Relaxed structures: amorphous Fe63Co27Hf5Ta5

A learned potential made each cell by melting and quenching, and DFT then relaxed it at 0 K.

A cell of the glass, with its volume free (27 Co, 63 Fe, 5 Hf and 5 Ta atoms), relaxed in r2SCAN:
100
Lattice="10.7615 0 0 0 10.7615 0 0 0 10.7615" pbc="T T T"
Fe 9.511 2.695 0.072
Co 7.233 3.459 0.525
Fe 2.359 4.656 0.696
Co 0.535 0.793 0.792
Fe 9.007 0.316 0.889
Ta 3.198 1.857 0.973
Fe 8.114 8.767 1.045
Hf 6.244 0.107 1.14
Hf 7.071 6.341 1.08
Ta 4.931 4.324 1.279
Fe 9.823 6.907 1.371
Fe 4.5 8.361 1.423
Fe 2.16 9.963 1.364
Co 9.247 4.398 1.642
Fe 0.644 2.993 1.731
Hf 1.799 7.383 1.652
Fe 10.392 9.388 2.29
Co 5.674 2.294 2.428
Fe 7.987 1.971 2.522
Fe 2.935 3.526 2.846
Fe 0.745 5.166 2.775
Co 3.546 5.863 2.821
Fe 4.069 10.521 2.774
Co 7.121 4.251 2.888
Fe 10.262 1.031 3.032
Fe 8.183 10.257 3.055
Fe 1.929 1.074 3.208
Fe 6.104 8.919 3.154
Co 5.74 6.583 3.35
Fe 8.254 7.861 3.402
Fe 8.988 5.599 3.57
Fe 10.613 7.439 3.693
Co 3.715 8.321 3.674
Fe 4.195 1.851 4.02
Fe 1.48 9.433 4.002
Fe 6.169 0.385 4.148
Co 1.02 3.088 4.142
Fe 4.979 4.32 4.124
Fe 9.485 3.228 4.206
Fe 2.031 6.876 4.354
Co 9.828 9.501 4.708
Co 8.661 0.904 4.875
Fe 2.647 4.657 4.975
Co 7.059 5.5 4.956
Fe 0.196 5.522 5.172
Fe 3.265 10.63 5.185
Fe 0.481 1.06 5.322
Hf 6.776 2.713 5.364
Fe 4.404 6.441 5.373
Co 7.522 9.527 5.479
Fe 5.132 9.023 5.572
Fe 8.999 7.007 5.652
Fe 2.875 8.415 5.997
Co 0.443 8.068 6.082
Fe 8.913 4.489 6.222
Hf 2.985 2.347 6.27
Fe 6.629 7.306 6.336
Fe 0.487 3.563 6.365
Fe 5.22 0.629 6.517
Fe 9.336 2.158 6.711
Fe 2.16 6.133 6.756
Co 9.781 10.525 6.83
Co 1.611 10.349 6.93
Co 6.113 4.932 7.008
Fe 7.575 0.538 7.308
Co 3.876 4.618 7.369
Fe 8.57 8.402 7.492
Fe 6.218 9.221 7.746
Co 0.877 1.649 7.796
Fe 5.181 2.683 7.927
Fe 8.043 5.834 7.885
Ta 10.611 6.179 7.887
Ta 4.478 7.154 8.011
Fe 3.803 9.854 7.994
Fe 1.941 8.126 8.109
Fe 1.779 4.087 8.361
Fe 10.606 9.129 8.416
Ta 7.624 3.118 8.469
Fe 10.103 3.611 8.595
Fe 3.274 1.472 8.815
Fe 5.737 0.434 9.025
Fe 9.832 0.899 9.112
Co 6.862 7.226 9.252
Co 2.443 6.072 9.417
Fe 5.908 4.893 9.462
Fe 7.984 9.756 9.547
Fe 1.63 10.556 9.54
Co 3.686 3.833 9.73
Co 9.129 7.413 9.826
Co 7.659 1.316 10.092
Fe 1.185 2.518 10.054
Co 8.606 5.076 10.075
Fe 0.697 7.49 10.061
Fe 5.522 8.852 10.055
Fe 3.064 8.391 10.152
Co 5.368 2.27 10.412
Fe 0.168 5.008 10.626
Fe 3.965 10.56 10.588
Co 4.436 6.441 10.719
Fe 10.396 9.413 10.73

A cell of the glass, with its volume free (27 Co, 63 Fe, 5 Hf and 5 Ta atoms), relaxed in r2SCAN:
100
Lattice="10.7509 0 0 0 10.7509 0 0 0 10.7509" pbc="T T T"
Ta 10.183 3.377 0.05
Fe 5.998 4.258 0.241
Fe 1.434 10.176 0.312
Co 1.786 2.171 0.387
Co 3.595 9.167 0.384
Fe 5.724 1.732 0.508
Co 3.828 3.192 0.489
Fe 5.813 10.009 0.649
Fe 0.065 5.997 0.685
Fe 10.129 0.734 0.823
Fe 8.253 9.382 0.939
Fe 10.459 8.572 1.133
Fe 7.89 3.051 1.303
Fe 1.984 7.628 1.252
Co 4.511 6.796 1.399
Fe 2.63 5.277 1.498
Fe 8.652 6.87 1.46
Fe 3.349 0.422 1.602
Co 6.605 7.841 1.886
Fe 0.811 3.798 2.2
Fe 6.785 5.269 2.176
Co 7.644 0.999 2.331
Co 9.302 4.619 2.272
Fe 1.182 1.176 2.444
Fe 5.776 2.973 2.605
Fe 3.16 2.712 2.655
Co 4.306 9.097 2.668
Co 5.22 0.672 2.804
Co 9.722 10.458 2.878
Co 4.385 4.885 3.024
Fe 6.919 9.682 3.111
Fe 9.836 2.156 3.193
Ta 0.139 6.614 3.154
Hf 1.523 9.344 3.23
Co 2.95 6.9 3.323
Co 8.888 8.327 3.352
Fe 8.082 6.036 3.949
Ta 5.524 7.141 3.945
Fe 2.139 4.815 3.999
Fe 7.921 3.222 4.083
Fe 1.421 2.541 4.409
Fe 3.142 0.569 4.492
Fe 10.392 4.544 4.482
Fe 5.98 4.441 4.661
Fe 0.37 0.472 4.782
Co 5.887 1.586 4.76
Fe 5.324 9.958 4.831
Fe 3.967 3.093 4.982
Fe 3.364 8.485 4.962
Hf 8.258 0.246 5.072
Fe 10.237 8.989 5.156
Fe 7.409 8.35 5.398
Fe 1.406 6.926 5.512
Fe 3.822 5.916 5.613
Fe 9.445 6.855 5.646
Co 8.345 4.679 6.025
Fe 1.605 9.572 6.1
Hf 10.058 2.515 6.202
Fe 2.012 3.909 6.287
Fe 6.491 6.05 6.3
Co 5.118 8.124 6.404
Fe 10.691 5.181 6.809
Fe 1.931 1.273 6.862
Co 4.312 1.783 6.942
Hf 6.86 2.666 6.901
Fe 3.859 10.217 6.912
Fe 6.402 10.156 7.004
Fe 4.553 4.295 7.216
Fe 10.498 10.665 7.179
Fe 8.81 8.964 7.332
Fe 2.913 7.992 7.433
Co 0.163 7.8 7.545
Fe 8.223 0.565 7.882
Fe 8.61 6.295 7.882
Ta 2.202 5.709 8.049
Fe 6.82 7.79 7.961
Co 4.758 6.548 8.075
Fe 9.001 3.95 8.299
Fe 0.648 3.387 8.378
Co 1.76 9.737 8.531
Co 6.616 4.987 8.553
Fe 2.9 3.033 8.677
Co 4.918 9.058 8.874
Fe 6.083 0.706 9.005
Fe 9.672 1.705 9.041
Co 5.187 2.918 9.097
Co 1.036 1.127 9.249
Fe 10.545 5.678 9.167
Co 7.401 9.48 9.399
Hf 3.595 0.605 9.598
Co 7.499 2.81 9.631
Fe 9.98 9.923 9.552
Fe 4.164 5.001 9.745
Fe 9.111 7.672 9.811
Fe 1.033 7.801 9.763
Fe 3.441 7.214 9.988
Co 1.722 4.542 10.292
Ta 6.355 7.005 10.369
Fe 8.327 5.197 10.479
Fe 7.964 0.761 10.615

A cell of the glass, with its volume free (27 Co, 63 Fe, 5 Hf and 5 Ta atoms), relaxed in r2SCAN:
100
Lattice="10.7508 0 0 0 10.7508 0 0 0 10.7508" pbc="T T T"
Fe 8.05 1.508 0.053
Co 5.631 1.856 0.073
Fe 3.003 2.518 0.107
Co 4.022 10.369 0.365
Co 3.636 8.004 0.474
Fe 10.162 8.117 0.537
Fe 6.001 8.481 0.456
Co 1.594 9.377 0.498
Fe 10.332 0.121 0.56
Co 8.017 7.006 0.619
Hf 3.129 5.455 0.789
Hf 7.62 4.358 0.88
Fe 0.997 3.883 1.226
Fe 6.482 10.692 1.327
Fe 5.049 3.672 1.418
Fe 1.707 1.089 1.528
Fe 9.696 2.434 1.719
Fe 1.332 7.3 1.717
Fe 5.605 6.493 1.885
Fe 4.383 1.121 2.12
Co 8.678 0.076 2.229
Fe 10.152 5.483 2.163
Fe 6.986 2.209 2.393
Fe 2.895 3.231 2.473
Fe 0.329 9.511 2.535
Fe 5.026 9.1 2.626
Fe 2.732 9.626 2.589
Fe 7.342 8.673 2.703
Fe 7.835 6.222 2.945
Co 3.417 7.2 2.912
Fe 9.601 7.79 2.924
Co 0.139 0.885 3.292
Co 8.655 3.928 3.315
Co 6.287 4.465 3.35
Fe 1.692 5.343 3.322
Fe 4.115 5.041 3.454
Fe 0.46 3.262 3.685
Fe 6.66 0.311 3.785
Fe 2.343 1.48 3.862
Fe 4.724 2.544 4.111
Fe 1.196 7.633 4.17
Fe 8.997 1.599 4.259
Fe 4.216 0.029 4.357
Fe 5.667 6.958 4.372
Fe 9.169 9.817 4.393
Fe 10.001 5.985 4.494
Fe 3.675 8.511 4.801
Co 2.767 3.652 4.934
Co 7.627 5.334 5.142
Fe 8.194 7.673 5.051
Hf 1.541 10.144 5.059
Ta 6.973 2.739 5.232
Co 6.212 9.175 5.15
Fe 9.529 3.798 5.446
Fe 5.248 4.899 5.715
Ta 2.966 6.252 5.692
Co 0.848 4.879 5.787
Co 0.777 2.108 5.969
Fe 7.792 0.254 6.106
Fe 5.457 0.833 6.177
Fe 3.12 1.569 6.209
Ta 10.575 8.084 6.312
Fe 10.138 0.025 6.466
Co 3.865 9.885 6.745
Co 4.753 7.609 6.778
Fe 9.042 2.214 6.909
Co 6.989 6.96 6.933
Co 2.19 8.23 7.141
Co 4.921 3.073 7.166
Fe 2.76 4.183 7.219
Ta 9.308 5.635 7.21
Fe 7.223 4.173 7.254
Co 6.161 9.625 7.458
Fe 1.589 0.036 7.58
Fe 8.521 9.215 7.65
Fe 1.025 6.16 7.85
Fe 0.16 3.61 7.872
Fe 6.932 1.653 8.043
Fe 5.345 5.601 8.02
Co 2.047 2.302 8.434
Hf 4.229 0.877 8.75
Ta 9.592 0.723 8.818
Co 3.345 6.515 8.843
Fe 9.442 7.462 9.017
Fe 0.171 9.304 9.028
Fe 7.031 7.846 9.119
Co 4.814 8.489 9.059
Fe 8.777 3.326 9.152
Co 7.719 5.591 9.205
Co 2.715 9.235 9.156
Fe 6.37 3.549 9.42
Fe 4.129 3.977 9.4
Fe 1.828 4.472 9.474
Fe 6.517 10.455 9.616
Fe 1.642 0.537 9.905
Fe 1.42 7.308 9.916
Hf 10.275 5.359 10.248
Fe 0.18 2.483 10.253
Co 5.515 6.091 10.324
Fe 8.381 9.492 10.64
